Relaxed structures from a DFT study of interstitial H at the coincidence interface of RuAl(110) with N-terminated TiN(111)

They can include metastable forms and reference structures, such as a clean host or a free molecule. Learned potentials proposed many of the starting structures, and made any amorphous part.

A slab (Al78HN84Ru78Ti63), relaxed in r2SCAN with the first 68 atoms held:
304
Lattice="-2.9827 8.4365 0 -17.8964 -4.2182 0 0 0 32.23" pbc="T T F"
Ti -1.321 0.802 12.336
Ti -6.276 -0.769 12.412
Ti -9.238 -0.168 12.442
Ti -15.205 1.019 12.412
Ti -4.257 1.421 12.355
Ti -18.213 1.636 12.414
Ti -8.235 4.855 12.425
Ti -11.225 5.445 12.398
Ti -3.301 6.458 12.401
Ti -11.24 -2.417 12.469
Ti -17.233 -1.185 12.519
Ti -12.188 0.432 12.473
Ti -7.21 2.055 12.483
Ti -10.185 2.658 12.524
Ti -13.209 3.204 12.53
Ti -16.2 3.789 12.487
Ti -5.223 4.242 12.515
Ti -19.212 4.401 12.464
Ti -6.272 7.06 12.455
Ti -14.247 -1.791 12.582
Ti -2.273 3.633 12.556
N -3.921 3.05 13.396
N -17.866 3.3 13.392
N -6.909 3.782 13.394
N -1.998 5.39 13.387
N -2.969 8.17 13.4
N -2.942 0.342 13.499
N -0.981 2.365 13.473
N -14.887 2.618 13.476
N -9.933 4.431 13.505
N -4.916 5.973 13.455
N -12.853 -2.908 13.636
N -15.898 -2.361 13.563
N -10.828 -0.698 13.597
N -16.986 0.495 13.564
N -5.899 0.877 13.577
N -8.864 1.602 13.601
N -11.845 2.06 13.577
N -12.892 4.904 13.593
N -7.933 -1.406 13.687
N -13.88 -0.031 13.684
N -7.905 6.545 13.69
Ru -12.301 -0.96 15.003
Ru -15.267 -0.964 15.062
Ru -9.402 -0.799 15.101
Ru -6.415 -0.804 15.058
Al -1.974 1.276 15.077
Ru -9.4 3.31 15.141
Ru -12.399 3.364 15.148
Al -10.833 5.459 15.139
Al -16.813 -3.007 15.232
Ru -18.279 -0.886 15.155
Al -13.861 1.266 15.199
Al -10.934 1.277 15.225
Ru -6.46 3.392 15.242
Ru -6.472 7.604 15.171
Al -13.825 -3.034 15.338
Al -16.813 1.253 15.299
Al -7.927 1.266 15.298
Al -4.974 1.277 15.258
Ru -18.278 3.332 15.291
Ru -3.528 3.348 15.3
Ru -15.349 3.351 15.258
Al -13.794 5.417 15.286
Al -1.943 5.439 15.27
Al -7.901 5.463 15.307
Al -4.966 5.511 15.307
Ru -3.383 7.598 15.253
N -15.861 -2.292 6.54
N -7.932 -1.293 6.541
N -2.956 0.32 6.5
N -16.856 0.518 6.537
N -5.947 0.92 6.52
N -8.925 1.518 6.549
N -0.954 2.532 6.512
N -3.948 3.133 6.51
N -17.85 3.334 6.534
N -6.937 3.728 6.523
N -9.92 4.325 6.541
N -1.95 5.341 6.513
N -4.942 5.94 6.506
N -7.933 6.539 6.518
N -2.943 8.157 6.506
N -12.888 -2.899 6.559
N -10.907 -0.69 6.56
N -13.879 -0.088 6.559
N -11.898 2.116 6.563
N -14.872 2.724 6.558
N -12.898 4.93 6.558
Ti -2.617 2.021 7.247
Ti -4.607 7.643 7.237
Ti -14.541 -3.408 7.305
Ti -17.523 -2.8 7.264
Ti -9.58 -1.806 7.302
Ti -12.555 -1.202 7.317
Ti -15.535 -0.595 7.3
Ti -4.616 -0.192 7.252
Ti -18.522 0.011 7.269
Ti -7.596 0.406 7.294
Ti -10.57 1.006 7.322
Ti -13.548 1.608 7.317
Ti -16.531 2.216 7.289
Ti -5.604 2.621 7.269
Ti -19.515 2.822 7.255
Ti -8.588 3.218 7.293
Ti -11.57 3.817 7.309
Ti -14.55 4.422 7.316
Ti -3.613 4.831 7.263
Ti -6.6 5.427 7.265
Ti -9.584 6.027 7.278
N -17.191 -1.182 8.83
N -6.275 -0.771 8.814
N -9.256 -0.168 8.844
N -1.297 0.83 8.792
N -4.285 1.433 8.798
N -18.181 1.626 8.824
N -7.264 2.036 8.829
N -2.278 3.647 8.799
N -16.194 3.842 8.845
N -5.275 4.247 8.796
N -19.182 4.445 8.815
N -8.261 4.843 8.814
N -11.241 5.444 8.837
N -3.276 6.45 8.797
N -6.273 7.053 8.795
N -11.236 -2.388 8.858
N -14.208 -1.79 8.858
N -12.23 0.42 8.86
N -15.201 1.017 8.852
N -10.242 2.634 8.852
N -13.215 3.234 8.858
Ti -2.967 0.285 9.872
Ti -16.838 0.489 9.937
Ti -5.959 0.9 9.931
Ti -0.97 2.509 9.912
Ti -3.957 3.105 9.932
Ti -17.835 3.294 9.937
Ti -9.91 4.326 9.944
Ti -1.953 5.312 9.923
Ti -4.971 5.922 9.925
Ti -7.962 6.53 9.937
Ti -2.923 8.119 9.873
Ti -12.879 -2.907 9.996
Ti -15.857 -2.313 9.977
Ti -7.938 -1.312 9.962
Ti -10.868 -0.714 9.984
Ti -13.838 -0.125 9.979
Ti -8.911 1.513 9.995
Ti -11.892 2.108 9.993
Ti -14.867 2.702 9.969
Ti -6.926 3.719 9.95
Ti -12.897 4.931 9.97
N -17.523 -2.856 11.131
N -2.616 1.968 11.119
N -19.529 2.787 11.119
N -3.614 4.774 11.133
N -6.596 5.405 11.148
N -4.628 7.589 11.108
N -9.574 -1.839 11.206
N -12.56 -1.253 11.249
N -15.541 -0.675 11.231
N -4.615 -0.253 11.157
N -18.524 -0.066 11.171
N -7.584 0.37 11.21
N -10.566 0.978 11.226
N -13.549 1.544 11.21
N -16.536 2.158 11.172
N -5.601 2.583 11.156
N -8.591 3.195 11.188
N -11.568 3.766 11.205
N -14.531 4.357 11.218
N -17.51 4.993 11.195
N -9.571 6.003 11.164
Ru -12.371 1.202 17.228
Ru -0.47 1.227 17.236
Ru -3.414 1.258 17.25
Ru -9.42 5.466 17.227
Ru -15.367 -2.992 17.288
Al -16.83 -0.888 17.311
Al -13.864 -0.892 17.309
Al -10.89 -0.876 17.329
Al -7.874 -0.869 17.345
Al -4.926 -0.863 17.339
Ru -18.328 1.229 17.277
Ru -15.32 1.2 17.251
Ru -9.407 1.204 17.278
Ru -6.418 1.232 17.291
Al -13.823 3.341 17.314
Al -10.877 3.335 17.274
Al -7.936 3.339 17.342
Al -1.893 3.349 17.333
Ru -3.436 5.449 17.285
Ru -15.323 5.469 17.301
Ru -12.343 5.483 17.256
Ru -6.437 5.461 17.317
Al -4.967 7.563 17.326
Al -19.856 3.337 17.373
Al -16.819 3.339 17.384
Al -4.947 3.352 17.415
Al -16.864 -2.989 19.397
Al -13.862 -2.991 19.415
Ru -18.332 -0.878 19.416
Ru -15.354 -0.881 19.404
Ru -12.374 -0.879 19.413
Ru -9.393 -0.879 19.426
Ru -6.407 -0.873 19.424
Al -16.834 1.234 19.397
Al -13.854 1.23 19.396
Al -10.892 1.228 19.399
Al -7.911 1.23 19.416
Al -4.907 1.24 19.405
Al -1.935 1.235 19.391
Ru -18.34 3.346 19.434
Ru -15.336 3.341 19.417
Ru -12.36 3.338 19.387
Ru -9.408 3.338 19.402
Ru -6.431 3.336 19.445
Ru -3.414 3.341 19.436
Al -13.843 5.447 19.418
Al -7.927 5.45 19.407
Al -4.924 5.447 19.417
Al -10.878 5.452 19.405
Al -1.933 5.455 19.41
Ru -6.415 7.564 19.425
Ru -3.443 7.564 19.425
Ru -15.354 -2.99 21.535
Al -16.841 -0.881 21.522
Al -13.866 -0.881 21.524
Al -10.886 -0.882 21.525
Al -7.899 -0.876 21.527
Al -4.919 -0.874 21.533
Ru -18.333 1.229 21.524
Ru -15.351 1.228 21.523
Ru -12.373 1.228 21.526
Ru -9.398 1.228 21.529
Ru -6.41 1.233 21.534
Ru -3.423 1.236 21.532
Ru -0.446 1.232 21.527
Al -19.834 3.338 21.521
Al -16.839 3.337 21.519
Al -13.853 3.338 21.512
Al -10.885 3.339 21.514
Al -7.919 3.339 21.528
Al -4.918 3.341 21.527
Al -1.93 3.343 21.527
Ru -15.357 5.448 21.538
Ru -12.369 5.448 21.533
Ru -6.419 5.448 21.531
Ru -3.429 5.45 21.529
Ru -9.395 5.452 21.536
Al -4.925 7.558 21.529
Al -16.844 -2.986 23.629
Ru -18.339 -0.878 23.615
Ru -15.355 -0.879 23.623
Ru -12.374 -0.88 23.625
Ru -9.391 -0.878 23.618
Ru -6.411 -0.875 23.627
Al -16.845 1.229 23.629
Al -13.862 1.231 23.633
Al -10.884 1.23 23.634
Al -7.905 1.231 23.632
Al -4.917 1.231 23.637
Al -1.933 1.232 23.641
Ru -18.339 3.336 23.616
Ru -15.353 3.336 23.616
Ru -12.37 3.339 23.611
Ru -9.396 3.34 23.622
Ru -6.413 3.34 23.621
Ru -3.427 3.341 23.623
Al -13.868 5.449 23.631
Al -4.921 5.45 23.631
Al -1.934 5.447 23.627
Al -10.883 5.45 23.645
Al -7.904 5.451 23.641
Ru -6.41 7.56 23.625
Ru -3.428 7.557 23.613
Al -13.865 -2.99 23.663
Ru -18.314 -2.989 25.72
Al -16.854 -0.862 25.699
Al -13.865 -0.852 25.692
Al -10.875 -0.865 25.702
Al -7.911 -0.888 25.711
Al -4.916 -0.88 25.712
Ru -18.343 1.234 25.721
Ru -15.36 1.24 25.726
Ru -12.365 1.236 25.73
Ru -9.39 1.238 25.727
Ru -6.416 1.226 25.725
Ru -3.426 1.229 25.732
Al -19.839 3.327 25.695
Al -16.852 3.337 25.69
Al -13.86 3.328 25.695
Al -7.898 3.346 25.708
Al -4.922 3.332 25.707
Al -1.929 3.331 25.708
Al -10.885 3.352 25.708
Ru -12.401 5.446 25.723
Ru -6.402 5.448 25.728
Ru -3.429 5.44 25.721
Ru -9.393 5.451 25.736
Al -4.909 7.564 25.707
Ru -15.38 -2.987 25.782
Ru -15.337 5.449 25.784
H -13.867 -2.613 26.677

A slab (Al78HN84Ru78Ti63), relaxed in r2SCAN with the first 68 atoms held:
304
Lattice="-2.9827 8.4365 0 -17.8964 -4.2182 0 0 0 32.23" pbc="T T F"
Ti -1.321 0.802 12.336
Ti -6.276 -0.769 12.412
Ti -9.238 -0.168 12.442
Ti -15.205 1.019 12.412
Ti -4.257 1.421 12.355
Ti -18.213 1.636 12.414
Ti -8.235 4.855 12.425
Ti -11.225 5.445 12.398
Ti -3.301 6.458 12.401
Ti -11.24 -2.417 12.469
Ti -17.233 -1.185 12.519
Ti -12.188 0.432 12.473
Ti -7.21 2.055 12.483
Ti -10.185 2.658 12.524
Ti -13.209 3.204 12.53
Ti -16.2 3.789 12.487
Ti -5.223 4.242 12.515
Ti -19.212 4.401 12.464
Ti -6.272 7.06 12.455
Ti -14.247 -1.791 12.582
Ti -2.273 3.633 12.556
N -3.921 3.05 13.396
N -17.866 3.3 13.392
N -6.909 3.782 13.394
N -1.998 5.39 13.387
N -2.969 8.17 13.4
N -2.942 0.342 13.499
N -0.981 2.365 13.473
N -14.887 2.618 13.476
N -9.933 4.431 13.505
N -4.916 5.973 13.455
N -12.853 -2.908 13.636
N -15.898 -2.361 13.563
N -10.828 -0.698 13.597
N -16.986 0.495 13.564
N -5.899 0.877 13.577
N -8.864 1.602 13.601
N -11.845 2.06 13.577
N -12.892 4.904 13.593
N -7.933 -1.406 13.687
N -13.88 -0.031 13.684
N -7.905 6.545 13.69
Ru -12.301 -0.96 15.003
Ru -15.267 -0.964 15.062
Ru -9.402 -0.799 15.101
Ru -6.415 -0.804 15.058
Al -1.974 1.276 15.077
Ru -9.4 3.31 15.141
Ru -12.399 3.364 15.148
Al -10.833 5.459 15.139
Al -16.813 -3.007 15.232
Ru -18.279 -0.886 15.155
Al -13.861 1.266 15.199
Al -10.934 1.277 15.225
Ru -6.46 3.392 15.242
Ru -6.472 7.604 15.171
Al -13.825 -3.034 15.338
Al -16.813 1.253 15.299
Al -7.927 1.266 15.298
Al -4.974 1.277 15.258
Ru -18.278 3.332 15.291
Ru -3.528 3.348 15.3
Ru -15.349 3.351 15.258
Al -13.794 5.417 15.286
Al -1.943 5.439 15.27
Al -7.901 5.463 15.307
Al -4.966 5.511 15.307
Ru -3.383 7.598 15.253
N -15.861 -2.291 6.541
N -7.932 -1.292 6.541
N -2.956 0.321 6.501
N -16.856 0.518 6.538
N -5.947 0.921 6.521
N -0.954 2.533 6.513
N -3.948 3.134 6.511
N -17.85 3.334 6.534
N -6.937 3.728 6.523
N -9.92 4.326 6.541
N -1.95 5.341 6.513
N -4.942 5.94 6.507
N -7.933 6.54 6.518
N -2.943 8.157 6.506
N -12.887 -2.898 6.56
N -10.907 -0.689 6.56
N -13.879 -0.088 6.56
N -8.925 1.518 6.55
N -11.898 2.117 6.564
N -14.871 2.724 6.559
N -12.898 4.931 6.559
Ti -2.616 2.021 7.248
Ti -4.606 7.643 7.237
Ti -14.541 -3.407 7.305
Ti -17.523 -2.799 7.265
Ti -9.58 -1.805 7.303
Ti -12.554 -1.201 7.318
Ti -15.535 -0.594 7.3
Ti -4.616 -0.192 7.252
Ti -18.522 0.012 7.27
Ti -7.596 0.406 7.294
Ti -10.569 1.007 7.323
Ti -13.548 1.609 7.318
Ti -16.531 2.217 7.29
Ti -5.604 2.622 7.269
Ti -19.515 2.822 7.255
Ti -8.588 3.219 7.294
Ti -11.57 3.817 7.309
Ti -14.549 4.422 7.317
Ti -3.613 4.832 7.263
Ti -6.6 5.427 7.265
Ti -9.584 6.028 7.279
N -17.191 -1.181 8.83
N -6.275 -0.771 8.815
N -9.256 -0.168 8.844
N -1.297 0.831 8.792
N -4.285 1.433 8.798
N -18.181 1.626 8.824
N -7.264 2.037 8.83
N -2.278 3.647 8.799
N -16.194 3.843 8.846
N -5.275 4.248 8.796
N -19.182 4.445 8.816
N -8.261 4.843 8.815
N -11.241 5.444 8.838
N -3.276 6.45 8.797
N -6.273 7.054 8.796
N -11.236 -2.387 8.858
N -14.208 -1.79 8.858
N -12.23 0.42 8.861
N -15.201 1.017 8.853
N -10.243 2.634 8.852
N -13.215 3.235 8.859
Ti -2.968 0.285 9.873
Ti -16.838 0.489 9.937
Ti -5.959 0.9 9.931
Ti -0.97 2.509 9.912
Ti -3.957 3.105 9.933
Ti -17.834 3.294 9.937
Ti -9.91 4.327 9.944
Ti -1.953 5.312 9.923
Ti -4.971 5.922 9.926
Ti -7.962 6.53 9.937
Ti -2.923 8.119 9.873
Ti -12.879 -2.907 9.996
Ti -15.856 -2.312 9.978
Ti -7.937 -1.312 9.963
Ti -10.868 -0.714 9.985
Ti -13.838 -0.125 9.98
Ti -8.911 1.513 9.996
Ti -11.892 2.108 9.994
Ti -14.867 2.703 9.97
Ti -6.926 3.719 9.95
Ti -12.897 4.931 9.97
N -17.523 -2.856 11.131
N -2.616 1.968 11.119
N -19.529 2.787 11.119
N -3.614 4.774 11.133
N -6.596 5.405 11.148
N -4.628 7.589 11.109
N -9.574 -1.838 11.206
N -12.56 -1.253 11.249
N -15.541 -0.675 11.231
N -4.615 -0.252 11.157
N -18.524 -0.066 11.171
N -7.584 0.371 11.21
N -10.566 0.978 11.226
N -13.549 1.544 11.211
N -16.536 2.158 11.173
N -5.601 2.583 11.156
N -8.591 3.196 11.189
N -11.568 3.767 11.205
N -14.53 4.357 11.219
N -17.51 4.993 11.196
N -9.571 6.003 11.165
Ru -12.371 1.202 17.228
Ru -0.47 1.227 17.236
Ru -3.414 1.259 17.25
Ru -9.42 5.466 17.227
Ru -15.367 -2.992 17.288
Al -16.83 -0.888 17.311
Al -13.864 -0.892 17.308
Al -10.89 -0.876 17.328
Al -7.874 -0.869 17.345
Al -4.926 -0.863 17.339
Ru -18.328 1.23 17.277
Ru -15.32 1.2 17.251
Ru -9.407 1.204 17.278
Ru -6.418 1.232 17.291
Al -13.822 3.342 17.315
Al -10.877 3.335 17.273
Al -7.936 3.34 17.342
Al -1.892 3.35 17.334
Ru -3.436 5.449 17.285
Ru -15.323 5.47 17.301
Ru -12.342 5.483 17.255
Ru -6.437 5.461 17.317
Al -4.967 7.563 17.326
Al -19.856 3.337 17.374
Al -16.819 3.339 17.384
Al -4.947 3.352 17.415
Al -16.864 -2.988 19.397
Al -13.862 -2.99 19.415
Ru -18.332 -0.877 19.416
Ru -15.354 -0.88 19.404
Ru -12.374 -0.878 19.412
Ru -9.392 -0.878 19.425
Ru -6.406 -0.872 19.424
Al -16.834 1.235 19.397
Al -13.854 1.231 19.396
Al -10.892 1.229 19.398
Al -7.91 1.231 19.415
Al -4.906 1.24 19.405
Al -1.935 1.236 19.391
Ru -18.339 3.347 19.435
Ru -15.336 3.342 19.418
Ru -12.36 3.339 19.387
Ru -9.407 3.339 19.402
Ru -6.431 3.337 19.445
Ru -3.414 3.342 19.436
Al -13.843 5.449 19.418
Al -4.924 5.448 19.417
Al -10.877 5.453 19.405
Al -7.927 5.45 19.406
Al -1.932 5.456 19.41
Ru -6.415 7.565 19.425
Ru -3.442 7.565 19.426
Ru -15.353 -2.988 21.535
Al -16.84 -0.878 21.522
Al -13.866 -0.878 21.522
Al -10.885 -0.879 21.523
Al -7.898 -0.874 21.526
Al -4.918 -0.872 21.533
Ru -18.333 1.232 21.526
Ru -15.351 1.232 21.523
Ru -12.372 1.231 21.524
Ru -9.397 1.23 21.528
Ru -6.409 1.234 21.533
Ru -3.422 1.237 21.532
Ru -0.445 1.234 21.528
Al -19.833 3.341 21.523
Al -16.839 3.34 21.521
Al -13.853 3.34 21.512
Al -10.884 3.341 21.515
Al -7.919 3.341 21.529
Al -4.918 3.343 21.526
Al -1.929 3.346 21.527
Ru -15.356 5.45 21.537
Ru -6.418 5.45 21.531
Ru -12.368 5.451 21.533
Ru -9.394 5.453 21.535
Ru -3.429 5.452 21.53
Al -4.924 7.56 21.53
Al -16.843 -2.986 23.629
Ru -18.34 -0.877 23.614
Ru -15.354 -0.876 23.619
Ru -12.372 -0.877 23.62
Ru -9.389 -0.876 23.616
Ru -6.41 -0.874 23.626
Al -16.845 1.23 23.631
Al -13.861 1.231 23.631
Al -10.883 1.232 23.633
Al -7.904 1.232 23.632
Al -4.917 1.233 23.637
Al -1.933 1.232 23.641
Ru -18.337 3.339 23.621
Ru -15.352 3.339 23.619
Ru -12.37 3.34 23.611
Ru -9.396 3.341 23.623
Ru -6.413 3.341 23.621
Ru -3.428 3.342 23.621
Al -13.867 5.448 23.631
Al -1.933 5.449 23.628
Al -10.882 5.451 23.644
Al -7.904 5.452 23.641
Al -4.921 5.451 23.631
Ru -6.409 7.562 23.626
Ru -3.426 7.559 23.615
Al -13.864 -2.985 23.663
Ru -18.313 -2.982 25.72
Al -16.85 -0.862 25.696
Al -13.861 -0.874 25.694
Al -10.875 -0.866 25.698
Al -7.908 -0.884 25.709
Al -4.919 -0.881 25.712
Ru -18.347 1.228 25.724
Ru -15.349 1.23 25.726
Ru -12.368 1.229 25.727
Ru -9.389 1.238 25.727
Ru -6.414 1.229 25.726
Ru -3.427 1.228 25.732
Al -19.84 3.326 25.697
Al -16.848 3.315 25.688
Al -13.854 3.328 25.697
Al -10.889 3.349 25.709
Al -7.898 3.347 25.708
Al -4.922 3.334 25.707
Al -1.934 3.329 25.706
Ru -9.394 5.45 25.736
Ru -3.429 5.44 25.721
Ru -12.398 5.453 25.722
Ru -6.401 5.451 25.727
Al -4.907 7.568 25.709
Ru -15.379 -2.989 25.781
Ru -15.334 5.447 25.782
H -16.848 5.07 26.674

A slab (Al78HN84Ru78Ti63), relaxed in r2SCAN with the first 68 atoms held:
304
Lattice="-2.9827 8.4365 0 -17.8964 -4.2182 0 0 0 32.23" pbc="T T F"
Ti -1.321 0.802 12.336
Ti -6.276 -0.769 12.412
Ti -9.238 -0.168 12.442
Ti -15.205 1.019 12.412
Ti -4.257 1.421 12.355
Ti -18.213 1.636 12.414
Ti -8.235 4.855 12.425
Ti -11.225 5.445 12.398
Ti -3.301 6.458 12.401
Ti -11.24 -2.417 12.469
Ti -17.233 -1.185 12.519
Ti -12.188 0.432 12.473
Ti -7.21 2.055 12.483
Ti -10.185 2.658 12.524
Ti -13.209 3.204 12.53
Ti -16.2 3.789 12.487
Ti -5.223 4.242 12.515
Ti -19.212 4.401 12.464
Ti -6.272 7.06 12.455
Ti -14.247 -1.791 12.582
Ti -2.273 3.633 12.556
N -3.921 3.05 13.396
N -17.866 3.3 13.392
N -6.909 3.782 13.394
N -1.998 5.39 13.387
N -2.969 8.17 13.4
N -2.942 0.342 13.499
N -0.981 2.365 13.473
N -14.887 2.618 13.476
N -9.933 4.431 13.505
N -4.916 5.973 13.455
N -12.853 -2.908 13.636
N -15.898 -2.361 13.563
N -10.828 -0.698 13.597
N -16.986 0.495 13.564
N -5.899 0.877 13.577
N -8.864 1.602 13.601
N -11.845 2.06 13.577
N -12.892 4.904 13.593
N -7.933 -1.406 13.687
N -13.88 -0.031 13.684
N -7.905 6.545 13.69
Ru -12.301 -0.96 15.003
Ru -15.267 -0.964 15.062
Ru -9.402 -0.799 15.101
Ru -6.415 -0.804 15.058
Al -1.974 1.276 15.077
Ru -9.4 3.31 15.141
Ru -12.399 3.364 15.148
Al -10.833 5.459 15.139
Al -16.813 -3.007 15.232
Ru -18.279 -0.886 15.155
Al -13.861 1.266 15.199
Al -10.934 1.277 15.225
Ru -6.46 3.392 15.242
Ru -6.472 7.604 15.171
Al -13.825 -3.034 15.338
Al -16.813 1.253 15.299
Al -7.927 1.266 15.298
Al -4.974 1.277 15.258
Ru -18.278 3.332 15.291
Ru -3.528 3.348 15.3
Ru -15.349 3.351 15.258
Al -13.794 5.417 15.286
Al -1.943 5.439 15.27
Al -7.901 5.463 15.307
Al -4.966 5.511 15.307
Ru -3.383 7.598 15.253
H -2.973 0.31 5.427
N -2.959 0.311 6.447
N -15.871 -2.295 6.541
N -7.935 -1.292 6.54
N -16.856 0.517 6.535
N -5.944 0.91 6.525
N -8.925 1.52 6.547
N -0.971 2.531 6.517
N -3.931 3.125 6.511
N -17.849 3.333 6.532
N -6.928 3.732 6.523
N -9.92 4.324 6.538
N -1.947 5.34 6.514
N -4.931 5.951 6.509
N -7.937 6.552 6.522
N -2.952 8.145 6.512
N -12.89 -2.899 6.558
N -10.909 -0.689 6.558
N -13.881 -0.089 6.558
N -11.899 2.116 6.561
N -14.871 2.724 6.556
N -12.899 4.93 6.556
Ti -14.539 -3.407 7.308
Ti -17.521 -2.797 7.277
Ti -9.587 -1.807 7.305
Ti -12.556 -1.201 7.319
Ti -15.533 -0.595 7.303
Ti -4.684 -0.209 7.311
Ti -18.511 0.02 7.281
Ti -7.614 0.404 7.305
Ti -10.574 1.006 7.324
Ti -13.549 1.608 7.319
Ti -2.603 2.075 7.305
Ti -16.525 2.217 7.293
Ti -5.605 2.625 7.278
Ti -19.499 2.817 7.268
Ti -8.59 3.22 7.296
Ti -11.574 3.815 7.311
Ti -14.55 4.422 7.319
Ti -3.601 4.832 7.277
Ti -6.6 5.431 7.274
Ti -9.6 6.021 7.285
Ti -4.552 7.603 7.294
N -17.196 -1.184 8.822
N -6.264 -0.768 8.8
N -9.25 -0.165 8.836
N -1.313 0.828 8.782
N -15.203 1.017 8.847
N -4.275 1.427 8.788
N -18.187 1.627 8.814
N -7.259 2.038 8.823
N -10.24 2.635 8.848
N -2.286 3.643 8.782
N -16.195 3.842 8.84
N -5.277 4.246 8.788
N -19.188 4.445 8.81
N -8.257 4.844 8.808
N -11.235 5.445 8.83
N -3.289 6.454 8.78
N -6.271 7.06 8.79
N -11.234 -2.387 8.853
N -14.21 -1.79 8.852
N -12.229 0.421 8.856
N -13.213 3.235 8.854
Ti -2.966 0.283 9.882
Ti -16.835 0.489 9.941
Ti -5.96 0.902 9.949
Ti -0.966 2.508 9.931
Ti -3.962 3.102 9.947
Ti -17.835 3.295 9.94
Ti -6.926 3.718 9.949
Ti -9.909 4.326 9.946
Ti -1.953 5.31 9.934
Ti -4.976 5.919 9.94
Ti -2.919 8.121 9.891
Ti -12.878 -2.907 9.998
Ti -15.855 -2.31 9.978
Ti -7.931 -1.31 9.968
Ti -10.866 -0.714 9.986
Ti -13.838 -0.126 9.982
Ti -8.911 1.514 9.997
Ti -11.893 2.108 9.994
Ti -14.868 2.703 9.971
Ti -12.894 4.933 9.97
Ti -7.959 6.525 9.953
N -17.523 -2.856 11.131
N -2.616 1.971 11.123
N -19.53 2.787 11.119
N -3.615 4.774 11.133
N -6.595 5.403 11.15
N -4.626 7.587 11.112
N -9.574 -1.838 11.205
N -12.558 -1.253 11.248
N -15.541 -0.675 11.229
N -4.616 -0.254 11.162
N -18.526 -0.064 11.17
N -7.585 0.371 11.211
N -10.565 0.978 11.225
N -13.548 1.545 11.21
N -16.537 2.159 11.171
N -5.603 2.583 11.159
N -8.591 3.195 11.188
N -11.567 3.767 11.203
N -14.53 4.358 11.217
N -17.51 4.993 11.194
N -9.571 6.001 11.166
Ru -12.37 1.201 17.228
Ru -0.471 1.226 17.234
Ru -3.415 1.257 17.25
Ru -9.419 5.465 17.227
Ru -15.367 -2.993 17.287
Al -16.831 -0.889 17.311
Al -13.864 -0.893 17.309
Al -10.89 -0.878 17.329
Al -7.873 -0.87 17.346
Al -4.926 -0.864 17.34
Ru -18.329 1.229 17.277
Ru -15.32 1.199 17.251
Ru -9.407 1.202 17.278
Ru -6.418 1.231 17.291
Al -13.822 3.34 17.315
Al -10.877 3.334 17.274
Al -7.937 3.338 17.343
Al -1.893 3.348 17.334
Ru -3.436 5.447 17.285
Ru -15.323 5.469 17.3
Ru -12.342 5.482 17.255
Ru -6.437 5.459 17.317
Al -4.968 7.562 17.326
Al -19.857 3.336 17.374
Al -16.82 3.338 17.385
Al -4.946 3.351 17.416
Al -16.867 -2.991 19.392
Al -13.862 -2.992 19.412
Ru -18.333 -0.879 19.416
Ru -15.355 -0.883 19.404
Ru -12.373 -0.88 19.414
Ru -9.391 -0.88 19.427
Ru -6.407 -0.874 19.426
Al -16.835 1.233 19.396
Al -13.853 1.229 19.395
Al -10.891 1.226 19.4
Al -7.911 1.229 19.417
Al -4.907 1.238 19.405
Al -1.936 1.233 19.39
Ru -18.341 3.344 19.435
Ru -15.335 3.34 19.418
Ru -12.359 3.336 19.387
Ru -9.408 3.336 19.404
Ru -6.431 3.334 19.446
Ru -3.414 3.339 19.438
Al -13.841 5.446 19.413
Al -7.927 5.448 19.407
Al -4.924 5.445 19.418
Al -10.877 5.451 19.404
Al -1.934 5.453 19.41
Ru -6.415 7.563 19.427
Ru -3.444 7.562 19.427
Ru -15.36 -2.991 21.525
Al -16.843 -0.881 21.523
Al -13.867 -0.883 21.522
Al -10.883 -0.882 21.526
Al -7.901 -0.878 21.53
Al -4.919 -0.876 21.534
Ru -18.333 1.23 21.525
Ru -15.351 1.228 21.522
Ru -12.373 1.225 21.525
Ru -9.397 1.227 21.53
Ru -6.411 1.23 21.534
Ru -3.423 1.234 21.53
Ru -0.445 1.231 21.526
Al -19.836 3.336 21.525
Al -16.84 3.338 21.519
Al -13.851 3.336 21.514
Al -10.887 3.337 21.518
Al -7.919 3.338 21.531
Al -4.919 3.34 21.529
Al -1.928 3.342 21.531
Ru -15.351 5.446 21.528
Ru -12.369 5.447 21.531
Ru -9.395 5.45 21.534
Ru -6.418 5.447 21.532
Ru -3.429 5.448 21.532
Al -4.923 7.557 21.534
Al -16.849 -2.99 23.631
Al -13.865 -2.991 23.628
Ru -18.337 -0.881 23.622
Ru -15.355 -0.883 23.619
Ru -12.375 -0.883 23.621
Ru -9.393 -0.881 23.625
Ru -6.41 -0.878 23.628
Al -16.844 1.228 23.629
Al -13.863 1.227 23.63
Al -10.886 1.227 23.635
Al -7.905 1.229 23.635
Al -4.918 1.23 23.636
Al -1.933 1.23 23.636
Ru -18.337 3.337 23.617
Ru -15.352 3.337 23.615
Ru -12.374 3.337 23.619
Ru -9.397 3.337 23.624
Ru -6.413 3.338 23.624
Ru -3.427 3.339 23.624
Al -13.864 5.446 23.634
Al -10.883 5.447 23.64
Al -7.904 5.447 23.64
Al -4.921 5.447 23.634
Al -1.932 5.447 23.629
Ru -6.41 7.559 23.627
Ru -3.425 7.556 23.623
Ru -15.357 -2.991 25.723
Al -16.846 -0.88 25.707
Al -13.867 -0.881 25.706
Al -10.886 -0.882 25.71
Al -7.902 -0.881 25.712
Al -4.918 -0.884 25.713
Ru -18.336 1.23 25.722
Ru -15.355 1.232 25.724
Ru -12.376 1.227 25.728
Ru -9.395 1.226 25.73
Ru -6.408 1.228 25.728
Ru -3.426 1.228 25.729
Ru -0.441 1.228 25.728
Al -19.829 3.336 25.706
Al -16.846 3.338 25.703
Al -13.865 3.339 25.705
Al -10.887 3.336 25.71
Al -7.903 3.336 25.71
Al -4.917 3.337 25.709
Al -1.932 3.338 25.708
Ru -15.36 5.446 25.724
Ru -12.376 5.448 25.731
Ru -9.395 5.445 25.734
Ru -6.409 5.442 25.73
Ru -3.424 5.445 25.724
Al -4.916 7.554 25.711
